Relaxed structures from a DFT study of these cases:
- the reaction C2H5S* → C2H5* + S* at a full inhibitor layer of ethanethiol (bound by EtSH → C2H5S* + ½ H2; 6.1 per nm²) on bare W(110)
- the reaction C2H5S* → C2H4 + SH* at a full inhibitor layer of ethanethiol (bound by EtSH → C2H5S* + ½ H2; 6.1 per nm²) on bare W(110)

They can include metastable forms and reference structures, such as a clean host or a free molecule. Learned potentials proposed many of the starting structures, and made any amorphous part.

A slab (C18H45S9W84), relaxed in r2SCAN+rVV10 with the first 42 atoms held:
156
Lattice="12.9382 0 0 -5.9863 11.47 0 0 0 27.5" pbc="T T F"
W 3.862 0.273 6
W 11.586 0.819 6
W 6.373 1.365 6
W 1.159 1.912 6
W 8.883 2.458 6
W 3.669 3.004 6
W -1.545 3.55 6
W 6.179 4.096 6
W 0.965 4.643 6
W 8.69 5.189 6
W 3.476 5.735 6
W -1.738 6.281 6
W 5.986 6.827 6
W 0.772 7.374 6
W 8.497 7.92 6
W 3.283 8.466 6
W -1.931 9.012 6
W 5.793 9.558 6
W 0.579 10.104 6
W -4.635 10.651 6
W 3.09 11.197 6
W 0 0 8.235
W 7.724 0.546 8.235
W 2.51 1.092 8.235
W 10.235 1.639 8.235
W 5.021 2.185 8.235
W -0.193 2.731 8.235
W 7.531 3.277 8.235
W 2.317 3.823 8.235
W 10.042 4.37 8.235
W 4.828 4.916 8.235
W -0.386 5.462 8.235
W 7.338 6.008 8.235
W 2.124 6.554 8.235
W -3.09 7.101 8.235
W 4.635 7.647 8.235
W -0.579 8.193 8.235
W 7.145 8.739 8.235
W 1.931 9.285 8.235
W -3.283 9.832 8.235
W 4.441 10.378 8.235
W -0.772 10.924 8.235
W 3.852 0.271 10.466
W 11.592 0.815 10.466
W 6.372 1.363 10.486
W 1.152 1.921 10.468
W 8.885 2.46 10.471
W 3.671 3.008 10.465
W -1.547 3.547 10.465
W 6.169 4.094 10.466
W 0.971 4.638 10.466
W 8.689 5.187 10.485
W 3.47 5.744 10.468
W -1.736 6.283 10.47
W 5.988 6.831 10.466
W 0.771 7.37 10.465
W 8.487 7.918 10.466
W 3.288 8.462 10.465
W -1.932 9.01 10.486
W 5.786 9.567 10.468
W 0.581 10.107 10.471
W -4.633 10.655 10.465
W 3.088 11.194 10.465
W 7.74 0.546 12.62
W 10.23 1.629 12.64
W 5.02 2.169 12.619
W 10.057 4.37 12.619
W -0.39 5.453 12.642
W 7.338 5.993 12.619
W -0.564 8.193 12.619
W 1.928 9.276 12.64
W -3.283 9.815 12.619
W 0.004 0.003 12.661
W 2.525 1.087 12.653
W -0.17 2.726 12.685
W 7.535 3.277 12.739
W 2.321 3.826 12.662
W 4.843 4.911 12.654
W 2.147 6.548 12.684
W -3.085 7.1 12.742
W 4.639 7.65 12.661
W 7.16 8.733 12.653
W 4.465 10.371 12.686
W -0.768 10.923 12.74
S 9.303 2.958 14.507
S 5.673 3.571 14.543
S -1.319 6.781 14.508
S 7.991 7.394 14.542
S 0.998 10.603 14.506
S -2.636 11.215 14.543
S 1.235 2.968 14.715
S 3.552 6.789 14.713
S 5.869 10.616 14.714
H 3.789 2.502 15.622
H 6.114 6.317 15.626
H -4.511 10.14 15.631
H 10.766 1.09 15.671
H 0.172 4.929 15.669
H 2.489 8.751 15.666
H 7.491 1.153 15.768
H 9.814 4.974 15.771
H -0.821 8.802 15.77
H -0.423 1.12 15.927
H -1.852 3.747 15.905
H 1.92 4.927 15.934
H 0.464 7.586 15.9
H 4.236 8.748 15.934
H 2.776 11.394 15.911
C 7.685 0.096 15.962
C 11.623 0.493 15.983
C 4.795 2.733 15.977
C 10.01 3.917 15.962
C 1.017 4.316 15.985
C 7.118 6.56 15.981
C -0.615 7.747 15.96
C 3.332 8.137 15.983
C -3.51 10.39 15.986
H 5.331 1.799 16.151
H 7.662 5.632 16.162
H -2.962 9.465 16.177
H 1.911 0.771 16.927
H 4.26 4.58 16.948
H 6.568 8.41 16.936
C 4.789 3.653 17.18
C 7.103 7.488 17.176
H -0.005 11.221 17.248
C -3.531 11.327 17.174
C 9.394 3.427 17.255
H 8.311 3.57 17.254
C -1.22 7.251 17.257
H -2.305 7.387 17.261
C 1.078 11.079 17.254
H 9.591 2.364 17.408
H -0.079 3.085 17.399
C 0.818 3.709 17.36
H -1.017 6.188 17.407
H 2.232 6.907 17.395
C 3.13 7.53 17.358
H 1.274 10.016 17.411
H 4.568 10.716 17.404
C 5.455 11.354 17.36
H 3.465 0.138 17.484
H 5.803 3.91 17.496
H 8.115 7.756 17.49
H 1.669 3.086 17.643
H 3.98 6.905 17.642
H 6.317 10.744 17.639
H 4.283 3.169 18.022
H 6.601 7.009 18.022
H -4.028 10.85 18.024
H 7.474 0.161 18.106
H 11.331 0.669 18.116
H 9.808 3.977 18.107
H 0.715 4.495 18.115
H -0.805 7.801 18.107
H 3.028 8.316 18.113

A slab (C16H41S9W84), relaxed in r2SCAN+rVV10 with the first 42 atoms held:
150
Lattice="12.9382 0 0 -5.9863 11.47 0 0 0 27.5" pbc="T T F"
W 3.862 0.273 6
W 11.586 0.819 6
W 6.373 1.365 6
W 1.159 1.912 6
W 8.883 2.458 6
W 3.669 3.004 6
W -1.545 3.55 6
W 6.179 4.096 6
W 0.965 4.643 6
W 8.69 5.189 6
W 3.476 5.735 6
W -1.738 6.281 6
W 5.986 6.827 6
W 0.772 7.374 6
W 8.497 7.92 6
W 3.283 8.466 6
W -1.931 9.012 6
W 5.793 9.558 6
W 0.579 10.104 6
W -4.635 10.651 6
W 3.09 11.197 6
W 0 0 8.235
W 7.724 0.546 8.235
W 2.51 1.092 8.235
W 10.235 1.639 8.235
W 5.021 2.185 8.235
W -0.193 2.731 8.235
W 7.531 3.277 8.235
W 2.317 3.823 8.235
W 10.042 4.37 8.235
W 4.828 4.916 8.235
W -0.386 5.462 8.235
W 7.338 6.008 8.235
W 2.124 6.554 8.235
W -3.09 7.101 8.235
W 4.635 7.647 8.235
W -0.579 8.193 8.235
W 7.145 8.739 8.235
W 1.931 9.285 8.235
W -3.283 9.832 8.235
W 4.441 10.378 8.235
W -0.772 10.924 8.235
W 3.863 0.269 10.466
W 11.592 0.812 10.458
W 6.375 1.381 10.477
W 1.159 1.913 10.469
W 8.885 2.453 10.471
W 3.665 3.004 10.488
W -1.552 3.55 10.456
W 6.172 4.09 10.477
W 0.966 4.637 10.462
W 8.691 5.185 10.483
W 3.476 5.741 10.468
W -1.732 6.283 10.465
W 5.985 6.827 10.481
W 0.768 7.373 10.464
W 8.495 7.915 10.479
W 3.279 8.465 10.465
W -1.93 9.008 10.47
W 5.79 9.567 10.468
W 0.59 10.109 10.461
W -4.631 10.657 10.48
W 3.081 11.199 10.463
W 10.242 1.631 12.639
W 5.025 2.173 12.619
W -0.202 2.724 12.649
W 2.316 3.832 12.619
W 10.057 4.372 12.621
W 7.34 5.994 12.609
W 2.125 6.542 12.647
W 4.638 7.657 12.618
W -0.565 8.212 12.636
W -3.302 9.821 12.606
W -0.782 10.935 12.649
W -5.986 11.469 12.642
W 7.724 0.529 12.662
W 2.502 1.092 12.75
W 7.552 3.277 12.748
W 4.827 4.917 12.736
W -0.399 5.455 12.661
W -3.083 7.094 12.709
W 7.147 8.736 12.715
W 1.908 9.293 12.67
W 4.453 10.364 12.656
S 1.36 2.545 14.538
S 8.137 7.331 14.531
S -2.384 11.089 14.513
S 9.407 2.922 14.552
S 5.83 3.447 14.551
S 3.686 6.463 14.555
S -1.059 6.819 14.602
S 5.958 10.39 14.619
S 1.804 10.656 14.764
H 3.084 10.883 15.191
H 11.504 1.063 15.643
H -1.546 3.651 15.693
H 1.286 4.661 15.68
H 1.052 7.249 15.676
H -2.585 9 15.718
H 4.293 1.999 15.759
H 2.899 3.945 15.81
H 10.157 4.913 15.763
H 7.894 5.274 15.789
H 6.392 6.202 15.775
H 3.25 8.457 15.821
H 5.971 1.431 15.852
C 1.831 3.744 15.913
C 10.338 3.846 15.908
C 7.469 6.269 15.935
H 4.974 8.061 15.869
C 12.026 0.175 16.008
C 5.323 2.304 15.957
C 0.027 7.46 15.989
C 3.968 7.652 15.985
H -0.104 8.544 16.011
C -2.887 10.018 15.971
H -3.978 10.059 16
H 0.145 0.421 16.128
H -1.145 10.534 17.142
H 4.376 10.841 17.139
H -0.25 5.712 17.236
C -2.234 10.529 17.238
H 0.399 2.937 17.32
C 5.477 3.008 17.287
C 1.468 3.158 17.26
C 9.903 3.359 17.273
C -0.353 6.798 17.296
C 3.772 6.945 17.309
C 7.838 6.884 17.268
C 5.436 11.071 17.273
H 2.014 2.231 17.449
H 10.031 2.278 17.368
H 6.5 3.36 17.431
H 4.809 3.869 17.358
H 2.783 6.484 17.37
H 8.923 6.96 17.378
H 7.418 7.888 17.365
H 3.431 0.077 17.467
H 8.852 3.589 17.459
H 4.519 6.161 17.454
H -1.39 7.019 17.563
H 5.944 10.15 17.569
H 11.512 0.314 18.098
H 5.235 2.324 18.106
H 10.497 3.844 18.055
H 1.714 3.863 18.061
H 7.454 6.272 18.09
H 0.287 7.156 18.108
H 3.867 7.656 18.135
H -2.5 9.89 18.085
